Relaxed point defects in SiGaTe (P-3m1)

Each is one defect in a periodic cell, named by the atoms that it adds and removes. Nearby atoms may have rearranged, and its site needn't be the most stable one. Unless it was free, the lattice is the bulk crystal's, which may come from another functional.

One interstitial Si atom (Ga28Si29Te28, charge +1, atomic moments summing to 0.5 μB), relaxed in r2SCAN+rVV10:
85
Lattice="-7.9644 -6.8974 0 1.9911 -10.346 0 -1.9911 -3.4487 23.2886" pbc="T T T"
Si -5.977 -17.247 1.183
Si -3.989 -13.791 1.175
Si -5.975 -10.351 1.168
Si -1.995 -10.348 1.179
Si -3.989 -6.899 1.174
Si -0.006 -6.906 1.164
Si -1.996 -3.447 1.171
Si -5.966 -14.949 1.894
Si -3.974 -11.498 1.906
Si 0.006 -11.502 1.901
Si -5.964 -8.061 1.895
Si -1.986 -8.052 1.892
Si -3.979 -4.605 1.884
Si 0.008 -4.611 1.868
Ga -5.969 -14.92 4.28
Ga -3.981 -11.481 4.293
Ga -0.022 -11.498 4.291
Ga -5.966 -8.063 4.283
Ga -2.077 -8.002 4.283
Ga 0.028 -4.647 4.252
Ga -3.91 -4.545 4.273
Te -5.946 -12.648 5.601
Te -1.996 -12.628 5.619
Te -7.965 -9.214 5.591
Te -3.99 -9.194 5.627
Te -0.004 -9.18 5.589
Te -5.949 -5.747 5.574
Te -1.967 -5.721 5.596
Si -5.947 -17.245 7.315
Te -7.937 -11.513 9.079
Te -3.958 -11.494 9.12
Te -2.014 -8.03 9.073
Te -3.946 -4.563 9.089
Te -5.963 -14.957 9.164
Te 0.063 -11.447 9.178
Te -5.998 -8.007 9.162
Ga -3.932 -13.782 10.438
Ga -5.983 -10.376 10.414
Ga -2.019 -10.279 10.434
Ga -0.056 -6.894 10.434
Ga -3.958 -6.829 10.43
Ga -1.941 -3.488 10.42
Ga -5.964 -17.198 10.623
Ga -5.992 -10.327 12.835
Ga -1.966 -3.442 12.845
Ga -7.995 -13.818 12.86
Ga -3.972 -13.825 12.852
Ga -1.974 -10.315 12.856
Ga -4.004 -6.879 12.861
Ga -5.976 -17.21 13.032
Te -5.988 -12.648 14.097
Te -1.987 -12.629 14.104
Te -4.007 -9.191 14.127
Te -3.956 -16.063 14.24
Te -7.971 -9.217 14.199
Te -0.049 -9.168 14.243
Te -2.017 -5.734 14.154
Te -5.983 -14.956 17.69
Te -2.004 -14.961 17.699
Te -7.973 -11.513 17.693
Te -3.991 -11.515 17.687
Te -0.013 -11.513 17.695
Te -5.988 -8.067 17.697
Te -2.009 -8.062 17.701
Ga -7.965 -16.112 18.987
Ga -3.988 -16.116 18.99
Ga -5.971 -12.663 18.99
Ga -1.995 -12.666 18.991
Ga -7.969 -9.219 18.992
Ga -3.987 -9.222 18.992
Ga -1.99 -5.764 18.993
Si -7.977 -16.101 21.377
Si -3.995 -16.098 21.381
Si -2.001 -12.658 21.381
Si -5.981 -12.65 21.38
Si -7.977 -9.201 21.384
Si -3.991 -9.202 21.383
Si -1.996 -5.753 21.383
Si -5.973 -17.252 22.103
Si -7.959 -13.806 22.1
Si -3.98 -13.805 22.108
Si -5.972 -10.354 22.103
Si -1.99 -10.363 22.094
Si -3.98 -6.904 22.102
Si -1.988 -3.46 22.11

One interstitial Si atom (Ga28Si29Te28, charge +3, atomic moments summing to 0.6 μB), relaxed in r2SCAN+rVV10:
85
Lattice="-7.9644 -6.8974 0 1.9911 -10.346 0 -1.9911 -3.4487 23.2886" pbc="T T T"
Si -5.982 -17.184 1.268
Si -3.991 -13.735 1.258
Si -5.978 -10.29 1.274
Si -1.998 -10.29 1.276
Si -3.992 -6.843 1.288
Si -0.015 -6.847 1.28
Si -2.003 -3.39 1.272
Si -5.968 -14.89 1.959
Si -3.977 -11.445 1.963
Si 0.005 -11.443 1.964
Si -5.974 -7.995 1.962
Si -1.992 -7.999 1.97
Si -3.984 -4.542 1.96
Si 0.003 -4.546 1.956
Ga -5.97 -14.903 4.356
Ga -3.988 -11.454 4.364
Ga -0.004 -11.457 4.361
Ga -5.98 -8.003 4.362
Ga -1.999 -8.017 4.366
Ga -3.985 -4.564 4.362
Ga -0.003 -4.553 4.358
Te -5.969 -12.609 5.63
Te -1.986 -12.612 5.632
Te -7.96 -9.157 5.634
Te -3.985 -9.158 5.639
Te 0.012 -9.161 5.626
Te -5.965 -5.711 5.637
Te -1.982 -5.715 5.624
Te -6 -15.085 9.02
Te -0.049 -11.655 9.003
Te -4.003 -11.596 9.019
Te -1.998 -8.219 8.992
Te -3.966 -4.754 8.981
Te -7.991 -11.624 9.065
Te -6.002 -8.204 9.088
Ga -3.979 -13.925 10.211
Ga -6.05 -17.387 10.283
Ga -2.014 -10.487 10.342
Ga -3.98 -7.037 10.272
Ga -0.046 -7.046 10.292
Ga -2.04 -3.579 10.342
Ga -6.003 -10.526 10.352
Ga -3.928 -13.929 12.606
Ga -6.128 -17.442 12.691
Ga -3.883 -7.114 12.695
Ga -0.15 -7.125 12.707
Ga -2.045 -10.519 12.771
Ga -6.011 -10.357 12.785
Ga -2.039 -3.598 12.761
Te -4.014 -16.3 13.759
Te -6.037 -12.836 13.84
Te -2.058 -12.812 14.076
Te -0.066 -9.356 14.084
Te -8.044 -9.323 14.097
Te -4.009 -9.338 14.112
Te -2.027 -5.883 14.088
Te -5.098 -14.488 16.212
Te -1.931 -14.864 17.804
Te -7.93 -11.416 17.795
Te -3.957 -11.351 17.836
Te 0.029 -11.404 17.776
Te -1.974 -7.953 17.788
Te -5.975 -7.932 17.791
Si -6.068 -14.822 18.417
Ga -7.997 -16.036 19.094
Ga -3.985 -15.964 19.055
Ga -5.929 -12.514 19.12
Ga -1.955 -12.549 19.069
Ga -7.939 -9.106 19.079
Ga -3.965 -9.061 19.096
Ga -1.927 -5.675 19.094
Si -7.995 -16.035 21.492
Si -3.99 -16.014 21.483
Si -5.979 -12.56 21.533
Si -1.991 -12.575 21.475
Si -7.972 -9.122 21.476
Si -3.985 -9.118 21.493
Si -1.989 -5.674 21.488
Si -5.974 -17.173 22.17
Si -7.959 -13.735 22.185
Si -3.972 -13.722 22.187
Si -5.971 -10.262 22.192
Si -1.995 -10.287 22.197
Si -3.975 -6.824 22.181
Si -1.982 -3.381 22.182

One interstitial Si atom (Ga28Si29Te28, charge -1, atomic moments summing to 0.6 μB), relaxed in r2SCAN+rVV10:
85
Lattice="-7.9644 -6.8974 0 1.9911 -10.346 0 -1.9911 -3.4487 23.2886" pbc="T T T"
Si -3.92 -13.821 1.038
Si -5.914 -10.395 1.004
Si -7.903 -6.925 1.043
Si -3.928 -6.92 1.044
Si 0.04 -6.911 1.025
Si -1.909 -3.454 1.002
Si -1.936 -10.371 1.062
Si -5.925 -14.96 1.725
Si -5.904 -8.125 1.722
Si -3.868 -4.601 1.711
Si -3.915 -11.533 1.776
Si 0.075 -11.523 1.778
Si -1.927 -8.072 1.774
Si 0.071 -4.621 1.763
Ga -5.857 -14.99 4.118
Ga -5.92 -8.059 4.095
Ga -3.918 -4.593 4.083
Ga -3.922 -11.512 4.177
Ga 0.06 -11.523 4.181
Ga -1.922 -8.063 4.168
Ga 0.065 -4.601 4.164
Si -5.821 -5.804 4.732
Te -5.911 -12.684 5.437
Te -3.925 -9.203 5.44
Te 0.089 -9.205 5.445
Te -1.937 -5.749 5.432
Te -1.924 -12.691 5.457
Te -7.869 -9.198 5.457
Te -4.291 -15.82 7.084
Te -4.082 -11.46 9.223
Te -0.077 -11.472 9.214
Te -8.05 -11.44 9.289
Te -6.047 -8.068 9.306
Te -2.071 -7.985 9.252
Te -4.009 -4.537 9.33
Te -6.2 -14.836 9.5
Ga -2.082 -10.314 10.501
Ga -6.084 -17.248 10.561
Ga -4.064 -13.722 10.568
Ga -6.056 -10.338 10.621
Ga -4.071 -6.867 10.567
Ga -2.043 -3.367 10.625
Ga -0.237 -6.763 10.705
Ga -2.07 -10.314 12.916
Ga -6.051 -17.251 12.961
Ga -4.038 -13.756 12.967
Ga -6.041 -10.35 13.022
Ga -4.046 -6.864 12.973
Ga -2.042 -3.395 13.033
Ga -8.113 -13.724 13.089
Te -4.076 -16.066 14.228
Te -0.093 -9.191 14.243
Te -6.047 -12.644 14.3
Te -2.078 -12.579 14.266
Te -8.019 -9.164 14.319
Te -4.042 -9.167 14.256
Te -2.137 -5.678 14.359
Te -5.964 -14.975 17.595
Te -1.993 -14.961 17.607
Te -7.939 -11.513 17.587
Te -3.964 -11.522 17.591
Te 0.007 -11.544 17.594
Te -5.959 -8.064 17.598
Te -1.972 -8.073 17.59
Ga -7.941 -16.144 18.871
Ga -3.965 -16.121 18.895
Ga -5.943 -12.677 18.883
Ga -1.975 -12.673 18.901
Ga -7.936 -9.226 18.892
Ga -3.958 -9.224 18.876
Ga -1.959 -5.768 18.865
Si -7.93 -16.13 21.241
Si -3.951 -9.212 21.25
Si -1.937 -5.766 21.237
Si -3.944 -16.114 21.267
Si -5.933 -12.672 21.26
Si -1.958 -12.668 21.274
Si -7.926 -9.22 21.271
Si -3.911 -6.911 21.949
Si -5.923 -17.269 21.977
Si -7.909 -13.843 21.95
Si -3.933 -13.825 21.993
Si -5.92 -10.376 21.982
Si -1.952 -10.367 21.966
Si -1.941 -3.479 21.98

One interstitial Te atom (Ga28Si28Te29, charge +2), relaxed in r2SCAN+rVV10:
85
Lattice="-7.9644 -6.8974 0 1.9911 -10.346 0 -1.9911 -3.4487 23.2886" pbc="T T T"
Si -3.987 -13.736 1.04
Si -5.965 -10.304 1.037
Si -1.988 -10.308 1.05
Si -3.984 -6.852 1.046
Si -1.989 -3.392 1.034
Si -5.973 -17.205 1.059
Si -0.001 -6.855 1.064
Si -5.958 -14.905 1.744
Si -1.985 -8.013 1.749
Si -3.971 -4.543 1.707
Si 0.011 -4.55 1.74
Si 0.015 -11.453 1.775
Si -3.971 -11.448 1.768
Si -5.96 -8.015 1.75
Ga -6.09 -14.803 4.129
Ga -5.963 -8.071 4.136
Ga -2.009 -8.067 4.136
Ga -3.968 -4.452 4.071
Ga 0.097 -4.448 4.131
Ga -3.965 -11.417 4.157
Ga 0.012 -11.425 4.16
Te -6.002 -5.683 5.263
Te -1.934 -5.698 5.294
Te -5.954 -12.562 5.481
Te -1.974 -12.557 5.451
Te -7.953 -9.116 5.504
Te -3.978 -9.137 5.505
Te -0.001 -9.136 5.489
Te -4.021 -5.26 7.58
Te -5.944 -14.996 9.236
Te -3.968 -11.56 9.223
Te -7.968 -11.533 9.236
Te 0.007 -11.552 9.25
Te -5.946 -8.1 9.296
Te -2.001 -8.075 9.297
Te -3.981 -4.669 10.264
Ga -5.97 -17.286 10.569
Ga -5.969 -10.415 10.578
Ga -2.003 -10.403 10.57
Ga 0.014 -6.935 10.562
Ga -4.257 -13.668 10.739
Ga -1.726 -3.339 10.744
Ga -3.987 -7.281 10.846
Ga -5.974 -17.31 12.989
Ga -7.947 -13.854 12.987
Ga -5.968 -10.415 13.029
Ga -2.016 -10.391 12.993
Ga -4.071 -13.786 13.133
Ga -1.908 -3.461 13.137
Ga -3.997 -7.086 13.22
Te -4.016 -16.129 14.3
Te -1.995 -12.682 14.287
Te -0.018 -9.258 14.256
Te -1.984 -5.813 14.294
Te -6.074 -12.67 14.396
Te -3.99 -9.375 14.44
Te -7.905 -9.198 14.38
Te -5.993 -14.947 17.619
Te -2.005 -14.94 17.614
Te -7.985 -11.484 17.633
Te -0.016 -11.499 17.608
Te -5.972 -8.042 17.643
Te -2.006 -8.045 17.611
Te -3.995 -11.513 17.652
Ga -7.978 -16.101 18.881
Ga -3.985 -16.086 18.897
Ga -5.993 -12.657 18.903
Ga -1.982 -12.654 18.904
Ga -7.97 -9.187 18.902
Ga -3.972 -9.203 18.903
Ga -1.999 -5.747 18.891
Si -7.973 -16.068 21.268
Si -3.988 -16.064 21.278
Si -5.981 -12.621 21.286
Si -1.99 -12.621 21.292
Si -7.972 -9.164 21.281
Si -3.985 -9.169 21.288
Si -1.996 -5.718 21.27
Si -5.973 -17.212 21.973
Si -7.964 -13.776 21.966
Si -3.975 -13.771 21.979
Si -5.97 -10.322 21.977
Si -1.983 -10.323 21.978
Si -3.971 -6.867 21.972
Si -1.979 -3.426 21.987

One interstitial Te atom (Ga28Si28Te29, charge +4), relaxed in r2SCAN+rVV10:
85
Lattice="-7.9644 -6.8974 0 1.9911 -10.346 0 -1.9911 -3.4487 23.2886" pbc="T T T"
Si -5.979 -17.212 1.026
Si -3.999 -13.747 0.996
Si -5.975 -10.32 1.006
Si -1.998 -10.319 1.014
Si -3.99 -6.871 1.016
Si -0.013 -6.867 1.034
Si -1.987 -3.396 0.995
Si -3.976 -4.55 1.626
Si -5.963 -14.915 1.719
Si -3.979 -11.462 1.725
Si 0.008 -11.458 1.73
Si -5.972 -8.027 1.714
Si -1.992 -8.026 1.718
Si -0.005 -4.565 1.721
Ga -3.977 -4.41 3.978
Ga -6.134 -14.792 4.115
Ga -3.979 -11.443 4.119
Ga 0.014 -11.427 4.119
Ga -5.959 -8.131 4.103
Ga -2.022 -8.117 4.116
Ga 0.128 -4.429 4.13
Te -5.983 -5.698 5.178
Te -1.98 -5.702 5.219
Te -1.971 -12.562 5.409
Te -5.953 -12.574 5.486
Te -3.988 -9.172 5.486
Te -0.013 -9.155 5.484
Te -7.963 -9.11 5.496
Te -4.019 -5.427 7.361
Te -5.965 -14.968 9.344
Te -3.943 -11.531 9.338
Te -7.928 -11.527 9.353
Te 0.035 -11.526 9.357
Te -5.94 -8.069 9.422
Te -1.984 -8.079 9.406
Te -3.964 -4.668 10.086
Ga -5.96 -17.246 10.679
Ga -5.94 -10.393 10.677
Ga -1.972 -10.401 10.682
Ga 0.001 -6.918 10.68
Ga -4.195 -13.691 10.778
Ga -1.755 -3.353 10.775
Ga -3.962 -7.192 10.903
Ga -5.971 -17.266 13.096
Ga -7.954 -13.835 13.099
Ga -5.95 -10.385 13.115
Ga -1.994 -10.367 13.101
Ga -4.013 -13.805 13.183
Ga -1.959 -3.478 13.178
Ga -3.981 -7.019 13.284
Te -4.002 -16.116 14.398
Te -6.023 -12.664 14.425
Te -1.991 -12.666 14.37
Te -7.938 -9.202 14.395
Te -0.008 -9.232 14.369
Te -1.978 -5.783 14.399
Te -3.981 -9.315 14.492
Te -6.001 -14.944 17.605
Te -2.01 -14.937 17.598
Te -7.98 -11.483 17.605
Te -3.997 -11.505 17.622
Te -0.02 -11.496 17.59
Te -5.99 -8.043 17.611
Te -2.017 -8.043 17.599
Ga -7.984 -16.098 18.852
Ga -3.99 -16.088 18.859
Ga -5.987 -12.651 18.862
Ga -1.989 -12.648 18.87
Ga -7.979 -9.186 18.863
Ga -3.992 -9.202 18.866
Ga -2 -5.744 18.851
Si -7.983 -16.075 21.241
Si -1.992 -5.722 21.243
Si -3.99 -16.075 21.251
Si -5.98 -12.63 21.255
Si -1.998 -12.626 21.261
Si -7.974 -9.174 21.256
Si -3.993 -9.177 21.258
Si -5.981 -17.218 21.921
Si -7.964 -13.783 21.924
Si -3.978 -13.78 21.934
Si -5.974 -10.333 21.934
Si -1.992 -10.329 21.944
Si -3.968 -6.874 21.92
Si -1.985 -3.429 21.943

One interstitial Te atom (Ga28Si28Te29, charge -2), relaxed in r2SCAN+rVV10:
85
Lattice="-7.9644 -6.8974 0 1.9911 -10.346 0 -1.9911 -3.4487 23.2886" pbc="T T T"
Si -3.987 -13.775 1.046
Si -5.972 -10.333 1.023
Si -2.006 -10.325 1.032
Si -4.004 -6.865 0.982
Si -0.014 -6.911 0.982
Si -1.973 -3.417 0.981
Si -5.978 -17.23 1.056
Si -5.958 -8.032 1.747
Si -2.025 -8.01 1.687
Si -3.937 -4.56 1.668
Si 0.011 -4.625 1.65
Si -5.973 -14.931 1.765
Si -3.976 -11.478 1.775
Si -0.002 -11.478 1.758
Ga -3.937 -4.553 4.027
Ga 0.002 -4.607 4.011
Ga -0.017 -11.447 4.144
Ga -5.953 -8 4.135
Ga -2.001 -7.998 4.056
Ga -5.969 -14.917 4.156
Ga -3.978 -11.447 4.172
Te -7.953 -9.244 5.337
Te -5.98 -12.61 5.422
Te -1.975 -12.629 5.426
Te -3.965 -9.136 5.447
Te -0.051 -9.123 5.42
Te -5.869 -5.666 5.374
Te -1.967 -5.698 5.372
Te -5.914 -17.329 7.305
Te -3.98 -11.511 9.339
Te -5.995 -14.916 9.44
Te -7.961 -11.458 9.394
Te -1.94 -8.058 9.416
Te -3.977 -4.663 9.401
Te -0.05 -11.562 9.568
Te -5.862 -8.07 9.584
Ga -5.973 -17.237 10.73
Ga -3.967 -13.795 10.677
Ga -5.941 -10.411 10.736
Ga -2.063 -10.353 10.738
Ga -0.003 -6.837 10.749
Ga -3.873 -6.911 10.812
Ga -2.032 -3.541 10.766
Ga -5.987 -17.221 13.121
Ga -3.96 -13.792 13.08
Ga -5.966 -10.39 13.129
Ga -2.05 -10.314 13.127
Ga -8.019 -13.765 13.158
Ga -3.902 -6.858 13.21
Ga -1.996 -3.52 13.16
Te -3.989 -16.075 14.388
Te -5.968 -12.684 14.408
Te -1.997 -12.625 14.38
Te -7.975 -9.196 14.366
Te -4.029 -9.188 14.446
Te -0.041 -9.196 14.401
Te -1.976 -5.726 14.584
Te -6 -14.971 17.612
Te -2.017 -14.981 17.627
Te -7.952 -11.495 17.621
Te -3.99 -11.523 17.609
Te -0.03 -11.531 17.597
Te -6 -8.061 17.627
Te -2.006 -8.075 17.636
Ga -7.969 -16.138 18.899
Ga -4.005 -16.115 18.911
Ga -5.967 -12.672 18.899
Ga -1.998 -12.686 18.894
Ga -7.988 -9.2 18.906
Ga -3.998 -9.226 18.897
Ga -1.973 -5.758 18.885
Si -7.982 -16.107 21.265
Si -4.002 -16.101 21.276
Si -5.979 -12.653 21.261
Si -2.004 -12.672 21.257
Si -7.995 -9.192 21.27
Si -3.996 -9.201 21.261
Si -1.983 -5.745 21.25
Si -1.996 -10.378 21.94
Si -5.99 -10.346 21.941
Si -3.962 -6.89 21.938
Si -5.983 -17.247 21.989
Si -7.957 -13.805 21.968
Si -3.987 -13.806 21.977
Si -1.992 -3.458 21.993

One interstitial Te atom (Ga28Si28Te29, charge -1, atomic moments summing to 0.5 μB), loosely relaxed in r2SCAN+rVV10:
85
Lattice="-7.9644 -6.8974 0 1.9911 -10.346 0 -1.9911 -3.4487 23.2886" pbc="T T T"
Si -5.968 -10.286 1.044
Si -2.015 -10.275 1.022
Si -0.012 -6.863 1.002
Si -3.99 -6.814 0.972
Si -1.982 -3.374 1.003
Si -5.978 -17.181 1.053
Si -3.987 -13.731 1.053
Si -0.015 -11.423 1.732
Si -5.943 -7.973 1.727
Si -2.024 -7.969 1.706
Si 0.01 -4.569 1.69
Si -3.945 -4.523 1.692
Si -5.97 -14.887 1.78
Si -3.974 -11.436 1.785
Ga -0.071 -11.374 4.103
Ga -2.026 -7.965 4.08
Ga -5.895 -7.929 4.1
Ga 0.006 -4.688 4.057
Ga -3.94 -4.509 4.055
Ga -5.965 -14.892 4.171
Ga -3.979 -11.416 4.183
Te -7.952 -9.182 5.18
Te -1.968 -12.583 5.443
Te -0.061 -9.085 5.418
Te -1.984 -5.67 5.42
Te -5.867 -5.636 5.394
Te -5.965 -12.589 5.464
Te -3.984 -9.111 5.47
Te -5.935 -17.574 7.267
Te -3.99 -11.577 9.349
Te -5.989 -15.036 9.381
Te -7.955 -11.53 9.37
Te -1.962 -8.137 9.383
Te -3.96 -4.737 9.38
Te -0.1 -11.624 9.629
Te -5.847 -8.159 9.646
Ga -3.965 -13.883 10.632
Ga -5.981 -17.323 10.74
Ga -0.015 -6.932 10.678
Ga -5.953 -10.51 10.764
Ga -2.105 -10.396 10.773
Ga -3.858 -6.966 10.821
Ga -2.022 -3.627 10.761
Ga -3.974 -13.85 13.043
Ga -5.972 -17.265 13.124
Ga -7.981 -13.833 13.101
Ga -1.992 -3.56 13.149
Ga -5.96 -10.43 13.155
Ga -2.072 -10.356 13.157
Ga -3.892 -6.918 13.214
Te -3.974 -16.113 14.378
Te -5.964 -12.74 14.389
Te -2.015 -12.695 14.356
Te -7.983 -9.235 14.363
Te -0.036 -9.242 14.382
Te -4.035 -9.226 14.483
Te -1.937 -5.787 14.532
Te -5.993 -14.95 17.625
Te -2.006 -14.951 17.627
Te -7.958 -11.474 17.615
Te -3.991 -11.5 17.618
Te -0.031 -11.498 17.604
Te -5.995 -8.04 17.631
Te -1.993 -8.045 17.635
Ga -7.967 -16.107 18.908
Ga -3.991 -16.094 18.911
Ga -1.996 -12.656 18.897
Ga -5.977 -12.648 18.894
Ga -7.987 -9.181 18.897
Ga -3.984 -9.197 18.89
Ga -1.972 -5.735 18.891
Si -7.977 -16.063 21.274
Si -3.998 -16.059 21.277
Si -5.987 -12.612 21.257
Si -2.004 -12.627 21.263
Si -7.989 -9.151 21.263
Si -3.988 -9.157 21.254
Si -1.985 -5.706 21.26
Si -5.979 -10.302 21.932
Si -5.978 -17.208 21.993
Si -7.959 -13.764 21.984
Si -3.993 -13.76 21.971
Si -1.993 -10.332 21.953
Si -3.963 -6.853 21.954
Si -1.989 -3.415 21.99

Ga in place of one Si atom (Ga29Si27Te28, charge +1), relaxed in r2SCAN+rVV10:
84
Lattice="-7.9644 -6.8974 0 1.9911 -10.346 0 -1.9911 -3.4487 23.2886" pbc="T T T"
Si -5.957 -10.333 1.248
Si -1.98 -10.285 1.244
Si -4.011 -6.871 1.238
Si -1.993 -3.42 1.242
Si -5.98 -17.254 1.266
Si -3.938 -13.74 1.263
Si -0.031 -6.84 1.253
Ga -5.962 -14.914 1.877
Si -3.937 -11.462 1.926
Si 0 -11.479 1.918
Si -5.974 -8.045 1.931
Si -1.997 -7.988 1.922
Si -3.957 -4.574 1.925
Si 0.007 -4.56 1.923
Ga -5.952 -14.914 4.336
Ga -3.962 -11.454 4.33
Ga 0.004 -11.46 4.323
Ga -5.962 -8.019 4.332
Ga -1.987 -8.003 4.321
Ga -3.967 -4.569 4.326
Ga 0.006 -4.559 4.324
Te -5.951 -12.603 5.601
Te -1.97 -12.622 5.609
Te -7.953 -9.158 5.611
Te -3.955 -9.162 5.619
Te 0.008 -9.166 5.601
Te -5.941 -5.726 5.618
Te -1.966 -5.714 5.616
Te -5.975 -14.947 9.058
Te -7.96 -11.501 9.05
Te -3.989 -11.504 9.052
Te 0.002 -11.496 9.059
Te -5.971 -8.054 9.058
Te -1.99 -8.053 9.06
Te -3.987 -4.604 9.054
Ga -2.001 -3.453 10.347
Ga -5.981 -17.244 10.356
Ga -3.993 -13.798 10.358
Ga -5.986 -10.351 10.357
Ga -2.008 -10.349 10.352
Ga -3.996 -6.898 10.357
Ga -0.012 -6.896 10.358
Ga -5.983 -17.253 12.774
Ga -7.969 -13.805 12.777
Ga -3.99 -13.806 12.776
Ga -5.978 -10.355 12.776
Ga -2 -10.355 12.769
Ga -3.991 -6.909 12.776
Ga -2 -3.456 12.767
Te -4.003 -16.1 14.075
Te -5.989 -12.65 14.076
Te -2.011 -12.648 14.069
Te -7.985 -9.203 14.071
Te -3.997 -9.205 14.078
Te -0.02 -9.204 14.073
Te -2.009 -5.751 14.068
Te -5.984 -14.916 17.757
Te -1.999 -14.915 17.763
Te -7.976 -11.462 17.759
Te -3.985 -11.47 17.759
Te -0.007 -11.466 17.768
Te -5.986 -8.017 17.756
Te -1.997 -8.02 17.761
Ga -3.983 -16.068 19.047
Ga -5.973 -12.618 19.047
Ga -3.985 -9.17 19.045
Ga -7.96 -16.068 19.061
Ga -1.987 -12.62 19.06
Ga -7.964 -9.169 19.062
Ga -1.989 -5.723 19.05
Si -3.985 -16.058 21.445
Si -5.979 -12.613 21.441
Si -3.992 -9.164 21.439
Si -1.995 -5.719 21.447
Si -7.969 -16.062 21.46
Si -1.992 -12.609 21.462
Si -7.973 -9.161 21.461
Si -5.96 -17.209 22.167
Si -7.954 -13.765 22.164
Si -3.975 -13.764 22.156
Si -5.969 -10.319 22.157
Si -1.993 -10.311 22.162
Si -3.977 -6.87 22.154
Si -1.985 -3.428 22.168

Ga in place of one Te atom (Ga29Si28Te27, charge +1), relaxed in r2SCAN+rVV10:
84
Lattice="-7.9644 -6.8974 0 1.9911 -10.346 0 -1.9911 -3.4487 23.2886" pbc="T T T"
Si -5.976 -17.236 1.191
Si -3.985 -13.791 1.19
Si -5.975 -10.339 1.199
Si -1.996 -10.342 1.197
Si -3.984 -6.891 1.195
Si -0.003 -6.893 1.194
Si -1.993 -3.443 1.204
Si -5.963 -14.943 1.914
Si -3.976 -11.5 1.922
Si 0.01 -11.49 1.919
Si -5.965 -8.041 1.92
Si -1.981 -8.048 1.921
Si -3.976 -4.598 1.923
Si 0.013 -4.6 1.921
Ga -5.967 -14.932 4.304
Ga -3.98 -11.496 4.313
Ga 0.009 -11.472 4.309
Ga -5.975 -8.022 4.31
Ga -1.985 -8.036 4.311
Ga -3.987 -4.575 4.315
Ga 0.007 -4.587 4.311
Te -5.962 -12.653 5.625
Te -1.966 -12.623 5.614
Te -7.952 -9.185 5.602
Te -3.977 -9.193 5.594
Te 0.027 -9.176 5.624
Te -5.97 -5.727 5.635
Te -1.984 -5.738 5.597
Te -7.979 -11.449 9.019
Te -2.11 -8.118 8.997
Te -3.873 -4.555 9.038
Te -4.027 -11.7 9.111
Te 0.124 -11.297 9.118
Te -5.928 -8.056 9.08
Ga -6.097 -14.876 9.544
Ga -0.145 -6.912 10.249
Ga -3.875 -14.042 10.432
Ga -5.965 -10.431 10.38
Ga -2.023 -10.385 10.374
Ga -3.953 -6.874 10.388
Ga -1.91 -3.346 10.391
Ga -5.75 -17.26 10.509
Ga -8.051 -13.777 12.7
Ga -5.974 -10.336 12.792
Ga -2.02 -10.347 12.786
Ga -3.993 -6.869 12.82
Ga -2.001 -3.421 12.81
Ga -5.935 -17.17 12.939
Ga -4.005 -13.866 12.864
Te -6.042 -12.669 14.023
Te -2.028 -12.626 14.089
Te -7.973 -9.185 14.106
Te -4.003 -9.188 14.095
Te -0.048 -9.153 14.073
Te -2.013 -5.715 14.115
Te -3.947 -16.096 14.251
Te -5.983 -14.954 17.7
Te -2.004 -14.95 17.717
Te -7.974 -11.507 17.7
Te -3.996 -11.507 17.698
Te -0.014 -11.503 17.695
Te -5.986 -8.061 17.707
Te -2.004 -8.058 17.7
Ga -7.966 -16.107 19
Ga -3.987 -16.112 19.007
Ga -5.972 -12.661 19.003
Ga -1.995 -12.65 19.007
Ga -7.971 -9.211 19.001
Ga -3.982 -9.212 19.004
Ga -1.99 -5.764 19.005
Si -7.974 -16.093 21.394
Si -3.99 -16.094 21.398
Si -5.982 -12.644 21.396
Si -2.001 -12.644 21.398
Si -7.974 -9.197 21.393
Si -3.991 -9.195 21.397
Si -1.999 -5.749 21.397
Si -5.971 -17.248 22.118
Si -7.96 -13.799 22.125
Si -3.98 -13.8 22.124
Si -5.97 -10.349 22.122
Si -1.988 -10.349 22.122
Si -3.979 -6.901 22.129
Si -1.988 -3.454 22.119
